Relaxed surfaces of MgCa4Sn5F30 (P-1)

Miller indices refer to the conventional cell with roughly a = 7.9 Å, b = 9.3 Å, c = 9.6 Å, alpha = 80.7°, beta = 108.5°, gamma = 113.1°. A slab's termination, or an adsorbate's site, needn't be the most stable one. Unless it was free, the lattice is the bulk crystal's, which may come from another functional.

A (-211) slab (12 Ca, 90 F, 3 Mg and 15 Sn atoms), relaxed in r2SCAN+rVV10:
120
Lattice="12.2484 0 0 -0.7923 12.8055 0 0 0 26.7895" pbc="T T F"
F 1.529 3.948 7.537
F 3.339 12.189 7.548
F 9.172 1.589 7.597
F 6.235 7.805 8.222
F -0.207 8.841 8.221
F 8.931 9.314 8.764
F 2.621 9.727 8.844
F 11.308 3.985 8.949
F 5.557 4.776 8.92
F 7.568 11.973 8.908
F 6.719 1.484 8.988
F 0.756 1.733 9.117
F 3.772 6.819 9.134
F 1.008 11.986 9.119
F 10.393 7.031 9.219
Sn 0.984 3.712 9.348
Sn 2.969 11.62 9.329
Sn 8.638 1.076 9.354
Ca 1.715 7.802 9.434
Ca 6.766 9.915 9.354
Ca 4.919 2.657 9.549
Ca 9.465 5.04 9.547
Sn 10.668 8.961 9.617
F 4.87 11.097 9.618
F 1.068 5.678 9.699
Sn 5.645 6.608 9.688
Mg -0.658 12.791 9.711
F 10.556 0.67 9.819
F 10.862 10.938 9.776
F 8.744 2.988 9.941
F 2.886 3.473 9.878
F 7.58 6.203 9.905
F 4.024 0.673 9.979
F 5.678 8.346 10.615
F 0.024 8.609 10.741
F 8.181 0.665 11.227
F 0.511 3.427 11.245
F 2.603 11.128 11.212
F 9.75 8.712 11.339
F 0.684 0.16 11.539
F 5.341 5.823 11.483
F 2.7 7.827 11.458
F 7.441 10.222 11.474
F 5.569 2.792 11.628
F 9.959 5.368 11.627
F 2.287 5.404 12.791
F 3.119 2.502 12.915
F 9.54 2.91 12.941
F 5.039 9.958 12.85
F -0.575 10.555 12.902
F 4.985 0.453 13.006
F 6.907 7.768 12.968
F 9.79 12.6 12.959
F 7.634 5.009 13.059
F 0.417 7.396 13.082
Sn 2.37 7.297 13.313
Sn 6.934 9.722 13.309
Ca 8.655 0.866 13.424
Ca 1.164 3.554 13.405
Mg 5.965 6.05 13.395
Ca 10.766 8.545 13.384
Ca 3.275 11.233 13.365
Sn -0.555 12.453 13.395
Sn 4.997 2.378 13.48
Sn 9.561 4.802 13.476
F 11.513 4.704 13.708
F 4.296 7.091 13.731
F 5.023 4.332 13.822
F 2.39 9.189 13.849
F 6.945 11.647 13.784
F 1.348 12.305 13.83
F 0.257 1.545 13.888
F 6.891 2.142 13.939
F 8.811 9.598 13.875
F 9.643 6.696 13.998
F 1.971 6.732 15.162
F 6.361 9.307 15.161
F 4.49 1.878 15.315
F 9.23 4.272 15.332
F 6.589 6.277 15.307
F 11.246 11.94 15.251
F 2.18 3.388 15.451
F 11.419 8.672 15.545
F 9.327 0.971 15.577
F 3.749 11.435 15.562
F 11.906 3.491 16.049
F 6.252 3.754 16.175
F 3.186 9.111 16.848
F 7.906 11.426 16.811
F 4.35 5.897 16.885
F 9.045 8.626 16.911
F 1.068 1.162 17.013
F 1.374 11.429 16.97
Sn 6.285 5.492 17.102
F 10.863 6.422 17.091
Mg -0.453 12.114 17.078
F 7.06 1.003 17.171
Sn 1.263 3.139 17.173
Ca 2.465 7.06 17.242
Ca 7.011 9.443 17.24
Ca 5.164 2.185 17.436
Ca 10.215 4.298 17.355
Sn 10.946 8.387 17.442
Sn 3.293 11.024 17.436
Sn 8.961 0.48 17.46
F 1.537 5.069 17.57
F 10.922 0.114 17.67
F 8.159 5.28 17.655
F 11.175 10.366 17.672
F 0.622 8.115 17.84
F 5.211 10.616 17.801
F 4.362 0.127 17.881
F 9.309 2.372 17.946
F 6.373 7.324 17.87
F 2.999 2.786 18.025
F -0.111 3.258 18.569
F 5.695 4.295 18.567
F 2.758 10.51 19.192
F 7.799 12.716 19.242
F 10.402 8.151 19.253

A (01-2) slab (12 Ca, 90 F, 3 Mg and 15 Sn atoms), relaxed in r2SCAN+rVV10:
120
Lattice="7.9273 0 0 2.5487 19.7817 0 0 0 26.9442" pbc="T T F"
F 4.718 4.165 7.744
F 4.376 11.677 7.717
F 7.94 15.706 7.716
F 1.119 0.064 7.95
F 7.779 9.085 8.296
F 1.697 11.615 8.842
F 2.078 4.059 8.897
F 7.593 6.012 8.904
F 5.26 15.677 8.857
F 6.367 0.081 9.139
F 3.797 1.868 9.121
F 3.389 9.425 9.114
F 6.967 13.434 9.074
F 2.59 17.631 9.284
Ca 7.494 11.27 9.434
Sn 3.578 11.395 9.429
Sn 7.145 15.379 9.427
Sn 3.96 3.816 9.462
F 5.679 7.911 9.54
Ca 7.928 3.867 9.613
Ca 3.157 15.502 9.588
Ca 6.765 19.514 9.61
Sn 2.876 19.555 9.674
Sn 7.667 7.784 9.759
F 3.637 13.341 9.846
F 7.221 17.341 9.826
F 3.979 5.786 9.878
F 1.719 7.464 9.855
Mg 3.724 7.695 9.885
F 0.452 1.727 10.029
F 5.81 3.567 10.141
F 8.977 15.068 10.147
F 5.384 11.032 10.162
F 4.701 19.14 10.334
F 7.859 9.447 10.802
F 3.345 3.546 11.319
F 2.866 11.139 11.257
F 6.457 15.134 11.269
F 7.341 6.926 11.501
F 7.721 12.128 11.513
F 4.442 0.544 11.645
F 3.536 16.301 11.607
F 10.197 19.321 11.553
F 8.355 4.224 11.737
F 3.974 8.153 11.711
F 8.889 16.346 12.837
F 5.244 12.405 12.909
F 2.576 14.068 12.858
F 6.297 17.928 12.864
F 5.847 4.236 12.958
F 7.473 1.911 13.079
F 2.991 6.063 13.14
F 1.566 8.424 13.077
F 6.629 9.954 13.112
F 2.02 0.336 13.157
Sn 7.079 11.845 13.342
Ca 3.092 11.909 13.361
Ca 6.785 15.806 13.41
Sn 2.799 15.957 13.4
Mg 0 0 13.472
Sn 3.964 0 13.472
Sn 7.677 3.825 13.545
Ca 3.691 3.975 13.535
Sn 3.397 7.937 13.602
Ca 7.384 7.873 13.583
F 3.847 9.828 13.832
F 7.485 13.719 13.805
F 8.456 19.446 13.787
F 8.91 11.357 13.867
F 3.003 17.87 13.865
F 5.232 7.377 14.035
F 4.629 15.546 13.986
F 4.179 1.854 14.08
F 1.587 3.435 14.107
F 7.9 5.713 14.087
F 6.502 11.629 15.233
F 2.121 15.558 15.207
F 6.94 3.481 15.338
F 6.034 19.238 15.299
F 0.279 0.461 15.391
F 2.755 7.654 15.431
F 3.135 12.856 15.443
F 7.131 16.236 15.625
F 4.019 4.648 15.675
F 7.61 8.643 15.687
F 2.617 10.335 16.143
F 5.775 0.642 16.611
F 1.499 4.713 16.798
F 5.092 8.749 16.783
F 4.666 16.214 16.803
F 10.024 18.054 16.915
F 3.255 2.44 17.119
F 6.839 6.441 17.099
Mg 6.752 12.087 17.059
F 8.757 12.317 17.089
F 6.497 13.996 17.066
Sn 2.809 11.997 17.185
Sn 7.6 0.227 17.27
Ca 3.711 0.267 17.335
Ca 2.548 15.915 17.331
Ca 7.319 4.28 17.356
F 4.797 11.871 17.404
Sn 3.331 4.403 17.517
Sn 6.898 8.387 17.515
Ca 2.982 8.512 17.51
Sn 6.516 15.966 17.483
F 7.886 2.15 17.66
F 7.087 10.356 17.83
F 6.679 17.913 17.823
F 4.109 19.701 17.805
F 3.509 6.348 17.87
F 2.883 13.77 18.04
F 8.398 15.723 18.047
F 5.216 4.104 18.087
F 8.779 8.166 18.103
F 2.697 10.697 18.648
F 9.357 19.718 18.994
F 2.536 4.076 19.228
F 6.1 8.105 19.227
F 5.758 15.616 19.201

A (021) slab (12 Ca, 90 F, 3 Mg and 15 Sn atoms), relaxed in r2SCAN+rVV10:
120
Lattice="7.9273 0 0 2.271 19.7584 0 0 0 26.9496" pbc="T T F"
F 3.226 19.733 7.58
F 7.637 15.634 7.684
F 8.072 8.301 7.834
F 4.441 4.354 7.924
F 3.107 12.906 8.241
F 3.469 9.866 8.812
F 8.647 19.007 8.802
F 5.059 15.003 8.867
F 2.969 17.341 9.041
F 5.657 7.373 9.081
F 4.489 1.866 9.215
F 2.124 3.291 9.212
F 8.046 5.851 9.182
F 7.269 13.321 9.199
Sn 2.61 19.277 9.33
F 9.077 11.265 9.429
Ca 2.904 15.112 9.405
Sn 6.927 15.291 9.423
Ca 6.6 19.422 9.521
Ca 7.914 3.654 9.594
Sn 7.54 7.739 9.578
F 7.763 1.428 9.69
Sn 3.991 3.737 9.681
Ca 3.56 7.75 9.679
Sn 3.106 11.593 9.693
F 6.483 17.205 9.744
Mg 7.136 11.534 9.904
F 5.114 11.749 9.877
F 6.921 9.61 10.005
F 4.456 19.583 10.007
F 3.367 5.571 10.144
F 5.854 4.083 10.249
F 1.452 8.103 10.237
F 8.76 15.505 10.155
F 2.719 13.23 10.72
F 10.067 18.859 11.209
F 6.413 14.895 11.29
F 7.143 7.209 11.436
F 3.068 10.627 11.414
F 3.537 15.74 11.48
F 4.965 0.159 11.564
F 3.683 3.153 11.556
F 0.507 4.114 11.673
F 7.628 11.886 11.709
F 4.263 7.861 11.753
F 0.641 1.586 12.811
F 4.984 18.911 12.841
F 7.42 17.526 12.895
F 2.004 6.797 12.968
F 9.323 14.66 13.006
F 6.21 3.126 13.1
F 4.399 5.341 13.13
F 5.588 10.736 13.125
F 3.931 13.351 13.079
F 8.086 9.558 13.171
Sn 3.263 15.176 13.338
Ca 7.21 15.326 13.352
Ca 2.81 19.16 13.351
Sn 6.818 19.341 13.397
Mg 4.191 3.386 13.475
Sn 8.155 3.386 13.475
Sn 3.836 7.189 13.552
Ca 7.843 7.37 13.599
Ca 3.443 11.204 13.598
Sn 7.39 11.354 13.612
F 3.984 1.43 13.82
F 2.172 3.646 13.85
F 5.065 15.794 13.825
F 2.567 16.972 13.779
F 9.257 11.87 13.943
F 6.722 13.179 13.871
F 8.649 19.733 13.982
F 7.741 5.185 14.139
F 5.669 7.619 14.109
F 3.233 9.004 14.054
F 3.026 14.644 15.24
F 6.39 18.669 15.197
F 7.875 2.657 15.277
F 4.699 3.618 15.393
F 3.417 6.612 15.385
F 7.117 10.79 15.469
F 7.585 15.903 15.535
F 3.51 19.321 15.513
F 8.513 7.671 15.741
F 4.24 11.635 15.659
F 7.934 13.3 16.23
F 2.528 2.689 16.701
F 9.201 18.427 16.712
F 5.015 1.201 16.805
F 1.893 11.025 16.795
F 6.197 6.947 16.943
F 3.732 16.92 16.945
Mg 3.517 14.996 17.046
F 5.539 14.781 17.072
F 4.17 9.325 17.206
Sn 4.391 3.035 17.269
F 0.619 5.344 17.259
Sn 7.547 14.937 17.256
Ca 7.093 18.78 17.271
Ca 0.469 3.118 17.355
Ca 4.053 7.108 17.428
Sn 3.113 18.791 17.372
Sn 3.726 11.239 17.526
Ca 7.749 11.418 17.545
F 9.503 15.265 17.521
Sn 8.043 7.253 17.619
F 6.259 3.481 17.738
F 3.893 4.905 17.735
F 0.336 0.92 17.768
F 3.385 13.208 17.751
F 7.684 9.188 17.908
F 4.996 19.157 17.869
F 2.006 7.523 18.148
F 5.594 11.527 18.083
F 7.184 16.664 18.137
F 7.546 13.624 18.708
F 3.941 2.418 19.026
F 2.581 18.229 19.115
F 3.016 10.896 19.266
F 7.427 6.797 19.37

A (001) slab (8 Ca, 60 F, 2 Mg and 10 Sn atoms), relaxed in r2SCAN+rVV10:
80
Lattice="7.9273 0 0 -3.7362 8.588 0 0 0 34.1225" pbc="T T F"
F 3.984 2.914 7.64
F 5.221 0.309 7.935
F 6.601 2.446 8.89
Sn 4.69 1.775 9.031
Ca 0.849 2.256 9.113
F 2.769 1.235 9.331
F 1.157 4.347 9.451
F 0.054 6.947 9.534
F 4.382 3.353 10.245
F 2.765 6.259 10.49
F 5.187 0.819 10.712
Ca 4.814 5.433 10.826
Sn 0.864 5.788 10.81
F -0.949 5.023 11.143
F 0.534 1.731 11.195
F -2.63 7.611 11.172
F 1.515 4.505 12.178
F 0.748 7.135 12.261
F 2.896 0.831 12.459
Sn 0.958 0.393 12.582
Mg 4.925 0.44 12.616
F 6.943 0 12.747
F 4.471 4.976 12.946
F 5.365 2.331 13.055
F 0.756 1.786 13.949
F -2.331 7.629 13.929
F -0.94 4.436 14.04
Sn 5.158 3.793 14.367
Ca 1.23 3.948 14.358
F 4.714 0.047 14.564
F 3.321 3.192 14.702
F 1.946 6.016 14.847
F 4.916 5.237 15.692
F 5.871 2.641 15.787
F 3.392 8.158 15.896
Ca -2.449 7.378 16.142
Sn 1.551 7.497 16.083
F -0.284 6.797 16.242
F 0.959 3.443 16.549
F 1.958 0.855 16.756
F 4.886 0.342 17.367
F 2.148 6.342 17.574
F 3.392 2.988 17.881
Sn 1.557 2.289 18.039
Ca 5.556 2.408 17.98
F -0.284 1.627 18.227
F -2.763 7.144 18.335
F -1.809 4.548 18.43
F 1.162 3.77 19.275
F -0.213 6.593 19.421
F 2.13 1.151 19.559
Ca 1.878 5.837 19.764
Sn -2.051 5.993 19.755
F 4.048 5.35 20.082
F 5.439 2.156 20.194
F 2.351 7.999 20.174
F -2.257 7.455 21.067
F -1.364 4.81 21.177
F -0.099 1.198 21.376
Mg 1.919 0.758 21.506
Sn 5.886 0.804 21.541
F 3.948 0.366 21.664
F 2.359 2.651 21.862
F 1.593 5.28 21.944
F 2.574 8.054 22.928
F 5.737 2.174 22.95
F 4.056 4.762 22.979
Sn 2.244 3.997 23.312
Ca -1.707 4.353 23.296
F 1.657 0.379 23.411
F 0.342 3.527 23.632
F -1.274 6.432 23.877
F 3.054 2.838 24.589
F 1.951 5.438 24.672
F 0.339 8.551 24.791
Ca 2.259 7.53 25.01
Sn -1.582 8.011 25.091
F 4.434 7.34 25.232
F 1.623 0.888 26.187
F -0.877 6.871 26.483

A (-211) slab (20 Ca, 150 F, 5 Mg and 25 Sn atoms), relaxed in r2SCAN+rVV10 with the first 70 atoms held:
200
Lattice="12.2484 0 0 -0.7923 12.8055 0 0 0 34.6711" pbc="T T F"
F 0.133 1.577 13.832
F 5.062 4.289 13.797
F 4.268 7.044 13.837
F 1.394 12.466 13.759
F 11.514 4.611 13.928
F 2.361 9.202 13.945
F 8.818 9.622 13.949
F 6.897 11.712 13.874
F 6.907 2.136 13.96
F 9.683 6.695 13.996
F 4.464 1.863 15.225
F 1.813 6.728 15.194
F 9.097 4.237 15.261
F 6.331 9.357 15.262
F 11.388 12.006 15.339
F 6.508 6.144 15.392
F 9.59 1.107 15.469
F 1.976 3.481 15.505
F 11.564 8.792 15.469
F 3.834 11.422 15.536
F 8.212 11.454 16.735
F 7.174 0.733 16.802
F 11.78 3.208 16.77
F 9.078 8.527 16.781
F 3.286 8.948 16.785
F 1.377 1.055 16.934
F 6.306 3.767 16.898
F 10.999 6.438 16.857
F 1.379 11.105 16.893
F 4.253 5.684 16.971
Sn 9.099 0.549 17.307
Ca 5.262 1.823 17.325
Ca 9.99 4.466 17.315
Sn 6.202 5.697 17.336
Sn 10.981 8.383 17.318
Ca 7.142 9.571 17.346
Mg -0.318 12.1 17.336
Sn 1.423 3.011 17.353
Ca 2.414 6.928 17.356
Sn 3.306 10.845 17.364
F 8.152 5.71 17.7
F 11.027 10.339 17.738
F 11.025 0.288 17.778
F 1.406 4.956 17.814
F 6.098 7.627 17.773
F 9.118 2.446 17.886
F 3.327 2.867 17.89
F 0.624 8.186 17.901
F 5.231 10.661 17.869
F 3.4 12.745 17.936
F 7.778 12.778 19.135
F 0.84 2.601 19.202
F 10.429 7.913 19.166
F 2.814 10.287 19.202
F 5.897 5.25 19.28
F 0.225 12.194 19.332
F 6.073 2.037 19.409
F 3.307 7.156 19.41
F 7.941 9.531 19.446
F 10.592 4.666 19.477
F 3.587 1.771 20.722
F 10.044 2.192 20.726
F 2.721 4.698 20.676
F 0.89 6.783 20.743
F 5.497 9.257 20.711
F 8.137 4.35 20.834
F 0.023 9.816 20.839
F 4.716 12.488 20.798
F 7.343 7.105 20.874
F 10.218 11.734 20.912
F 1.577 3.934 7.539
F 9.177 1.563 7.576
F 3.351 12.268 7.577
F -0.188 8.851 8.238
F 6.265 7.817 8.301
F 8.93 9.341 8.765
F 2.614 9.761 8.822
F 11.323 4.029 8.913
F 7.565 11.979 8.939
F 6.719 1.501 8.964
F 5.552 4.8 8.967
F 0.746 1.765 9.149
F 1.014 12.029 9.138
F 3.791 6.862 9.213
F 10.385 7.059 9.24
Sn 8.635 1.091 9.34
Sn 0.99 3.746 9.342
Sn 2.973 11.643 9.339
Ca 6.786 9.931 9.45
Ca 4.904 2.661 9.504
Ca 1.743 7.848 9.518
Ca 9.491 5.062 9.587
Sn 10.67 8.991 9.61
F 4.867 11.098 9.631
Mg 0.13 0.011 9.734
F 1.088 5.714 9.67
F 10.548 0.695 9.83
Sn 5.664 6.622 9.759
F 10.861 10.967 9.753
F 8.752 3.008 9.906
F 2.881 3.485 9.906
F 4.037 0.682 10.027
F 7.596 6.192 9.978
F 5.714 8.355 10.695
F 0.009 8.659 10.766
F 8.172 0.699 11.219
F 0.481 3.5 11.237
F 2.592 11.104 11.206
F 9.733 8.77 11.33
F 5.34 5.843 11.548
F 0.621 0.149 11.57
F 5.62 2.779 11.571
F 10.126 5.369 11.649
F 2.712 7.873 11.551
F 7.425 10.267 11.584
F 2.277 5.421 12.822
F 5.021 0.426 12.945
F 3.141 2.511 12.861
F 9.542 2.933 12.867
F 5.03 9.974 12.918
F 7.68 5.082 13.002
F -0.481 10.563 12.978
F 9.78 12.486 13.038
F 0.401 7.399 13.052
F 6.886 7.805 13.093
Ca 8.693 0.876 13.395
Sn 5.024 2.348 13.404
Ca 1.185 3.541 13.378
Sn 2.344 7.306 13.396
Ca 10.768 8.58 13.357
Sn 6.92 9.768 13.426
Ca 3.24 11.23 13.356
Sn 9.594 4.807 13.463
Mg 5.97 6.054 13.465
Sn -0.547 12.465 13.458
Sn 5.485 1.626 21.245
Mg 6.434 5.339 21.206
Sn 2.81 6.587 21.208
Sn -0.089 11.734 21.213
Ca 9.165 0.164 21.315
Ca 1.636 2.814 21.314
Sn 10.06 4.087 21.275
Ca 11.219 7.853 21.293
Sn 7.38 9.046 21.267
Ca 3.712 10.518 21.276
F 5.519 3.589 21.578
F -0.245 3.995 21.62
F 1.832 11.713 21.633
F 0.637 0.831 21.693
F 4.724 6.312 21.67
F 7.384 10.968 21.726
F 7.374 1.419 21.753
F 10.128 5.972 21.849
F 2.863 8.461 21.805
F 9.264 8.883 21.811
F 2.279 6.025 23.022
F 4.979 1.127 23.087
F 9.693 3.521 23.12
F 7.065 5.551 23.123
F 6.784 8.615 23.1
F -0.465 11.245 23.101
F 2.671 2.623 23.341
F -0.325 7.894 23.434
F 9.813 0.29 23.465
F 4.233 10.695 23.452
F 0.147 2.734 23.905
F 6.69 3.039 23.976
F 8.367 10.712 24.644
F 4.809 5.202 24.693
F 9.523 7.909 24.765
F 3.652 8.386 24.766
F 1.857 10.699 24.841
F 1.543 0.427 24.918
Sn 6.741 4.772 24.912
Mg 0.026 11.383 24.938
F 7.538 0.296 25.04
F 11.317 5.68 25.001
Sn 1.734 2.402 25.061
Ca 2.914 6.332 25.084
Ca 5.618 1.462 25.222
Ca 10.661 3.546 25.154
Ca 7.501 8.733 25.167
Sn 11.414 7.648 25.329
Sn 3.77 10.303 25.331
Sn 8.64 12.556 25.333
F 2.02 4.334 25.431
F 8.614 4.532 25.459
F -0.59 9.629 25.522
F 10.598 12.17 25.533
F 6.853 6.594 25.704
F 5.686 9.893 25.707
F 4.047 12.22 25.733
F 9.791 1.633 25.849
F 1.082 7.364 25.758
F 3.474 2.053 25.906
F 0.344 2.543 26.433
F 6.14 3.576 26.371
F 10.827 7.46 27.132
F 3.227 9.831 27.095
F 8.261 11.931 27.094

A (01-2) slab (20 Ca, 150 F, 5 Mg and 25 Sn atoms), relaxed in r2SCAN+rVV10 with the first 74 atoms held:
200
Lattice="7.9273 0 0 2.5487 19.7817 0 0 0 34.8274" pbc="T T F"
Ca 3.685 3.976 13.526
Sn 7.097 11.863 13.606
F 3.787 9.795 13.836
F 8.467 19.411 13.812
F 5.217 7.358 13.852
F 3.051 17.883 13.94
F 7.955 5.732 14.016
F 7.502 13.761 14.032
F 4.651 15.492 14.03
F 4.22 1.867 14.087
F 1.584 3.416 14.089
F 8.944 11.331 14.09
F 2.746 7.572 15.202
F 6.96 3.496 15.307
F 2.145 15.572 15.295
F 6.035 19.248 15.322
F 0.25 0.56 15.393
F 6.49 11.592 15.493
F 7.707 8.656 15.579
F 3.254 12.685 15.564
F 7.143 16.361 15.591
F 3.994 4.58 15.684
F 5.723 0.821 16.796
F 5.156 8.736 16.797
F 2.519 10.285 16.799
F 6.712 6.419 16.87
F 6.237 14.051 16.946
F 4.637 16.441 16.856
F 9.714 18.172 16.853
F 2.953 2.357 17.049
F 1.523 4.793 17.034
F 8.749 12.522 17.073
Sn 7.57 0.288 17.28
Ca 3.648 0.227 17.436
Ca 7.283 4.294 17.391
Ca 3.055 8.176 17.36
Sn 6.997 8.324 17.406
Sn 2.776 12.152 17.414
Mg 6.74 12.152 17.414
Sn 6.483 15.979 17.421
Sn 3.361 4.233 17.548
Ca 2.498 16.128 17.468
F 7.978 2.165 17.778
F 4.73 11.781 17.754
F 4.029 19.51 17.794
F 7.242 10.253 17.881
F 5.208 3.701 18.032
F 3.766 6.131 17.974
F 8.843 7.862 17.972
F 3.033 14.018 18.028
F 8.323 15.568 18.03
F 6.767 17.884 17.957
F 9.486 19.723 19.143
F 6.336 7.942 19.237
F 5.773 15.647 19.249
F 2.298 11.618 19.263
F 6.989 12.711 19.335
F 2.754 3.962 19.434
F 3.971 1.026 19.52
F 7.445 5.055 19.506
F 3.407 8.731 19.532
F 2.806 16.732 19.626
F 1.42 1.106 20.739
F 6.71 2.655 20.741
F 4.536 12.972 20.737
F 8.828 8.811 20.797
F 5.978 10.542 20.795
F 5.525 18.571 20.812
F 2.501 6.421 20.888
F 5.013 4.892 21.015
F 9.693 14.508 20.991
F 8.263 16.945 20.975
Sn 6.383 12.44 21.221
Ca 7.246 0.545 21.301
F 4.724 4.15 7.739
F 7.89 15.612 7.718
F 4.284 11.805 7.804
F 1.13 0.022 7.972
F 7.803 9.16 8.4
F 7.633 5.993 8.815
F 2.075 4.001 8.871
F 5.236 15.614 8.891
F 1.657 11.649 8.987
F 3.834 1.847 9.123
F 3.369 9.454 9.072
F 6.371 0.033 9.155
F 6.953 13.379 9.197
F 2.611 17.599 9.334
F 5.654 7.836 9.39
Sn 7.127 15.34 9.449
Sn 3.956 3.799 9.454
Sn 3.55 11.404 9.517
Ca 7.921 3.848 9.584
Ca 6.77 19.493 9.64
Sn 7.624 7.736 9.73
Ca 7.503 11.256 9.677
Ca 3.161 15.473 9.687
Sn 2.881 19.529 9.696
F 3.916 5.778 9.836
F 1.689 7.49 9.841
Mg 3.697 7.688 9.761
F 7.2 17.31 9.808
F 0.429 1.709 10.02
F 5.808 3.602 10.144
F 3.626 13.322 10.05
F 5.354 10.999 10.223
F 8.962 15.062 10.172
F 4.707 19.143 10.37
F 7.675 9.307 10.938
F 3.347 3.521 11.31
F 2.851 11.07 11.342
F 6.451 15.13 11.3
F 7.271 6.784 11.417
F 4.027 8.24 11.553
F 10.205 19.304 11.578
F 4.459 0.533 11.671
F 8.37 4.19 11.703
F 3.541 16.295 11.693
F 7.743 12.1 11.757
F 5.845 4.259 12.95
F 3.03 6.045 12.92
F 1.562 8.393 12.872
F 8.914 16.359 12.903
F 6.294 17.931 12.884
F 2.554 14.07 12.955
F 7.46 1.912 13.06
F 5.276 12.424 13.101
F 2.031 0.354 13.185
F 6.617 9.993 13.275
Sn 3.394 7.926 13.396
Ca 3.098 11.926 13.434
Ca 6.797 15.803 13.419
Mg 0.01 0.004 13.485
Sn 3.975 0.002 13.502
Sn 7.679 3.832 13.513
Ca 7.383 7.882 13.453
Sn 2.816 15.96 13.496
Sn 3.252 0.69 21.315
Mg 2.994 4.517 21.342
Sn 6.956 4.52 21.325
Sn 2.737 8.343 21.331
Ca 6.683 8.5 21.408
Ca 2.454 12.377 21.393
Sn 2.158 16.377 21.432
Ca 6.096 16.421 21.374
F 0.972 4.167 21.643
F 6.862 14.31 21.553
F 8.204 11.88 21.727
F 3.471 2.609 21.767
F 5.086 0.263 21.877
F 7.185 6.372 21.943
F 4.566 7.944 21.924
F 2.998 10.233 21.872
F 2.522 18.258 21.908
F 3.99 15.91 21.955
F 2.561 0.332 23.124
F 2.012 8.009 23.134
F 5.737 12.203 23.07
F 6.472 3.988 23.156
F 3.274 4.999 23.25
F 9.452 16.063 23.275
F 6.208 17.519 23.41
F 7.584 1.001 23.518
F 7.029 9.174 23.527
F 2.701 13.234 23.485
F 5.804 14.997 23.89
F 0.846 5.16 24.458
F 8.125 13.304 24.605
F 5.123 0.919 24.683
F 4.517 9.242 24.656
F 2.574 2.813 24.807
F 1.926 10.981 24.777
F 6.28 6.994 25.019
F 3.864 16.813 24.986
F 9.564 18.525 24.991
Sn 2.671 4.774 25.132
Ca 2.391 8.83 25.14
Sn 5.856 16.567 25.098
Mg 9.782 16.615 25.066
Ca 3.01 0.673 25.244
Ca 6.709 4.811 25.187
Ca 5.977 13.047 25.151
Sn 2.002 12.899 25.311
Sn 6.975 0.722 25.374
Sn 6.353 8.963 25.379
F 7.826 16.467 25.438
F 2.942 6.704 25.494
F 6.526 10.924 25.631
F 7.097 2.675 25.704
F 4.56 4.489 25.672
F 3.895 12.654 25.84
F 2.183 14.849 25.756
F 8.244 8.689 25.936
F 0.929 0.52 25.956
F 5.847 18.31 26.012
F 5.677 15.143 26.428
F 1.874 4.5 26.855
F 9.196 12.498 27.024
F 6.207 0.371 27.088
F 5.59 8.692 27.109
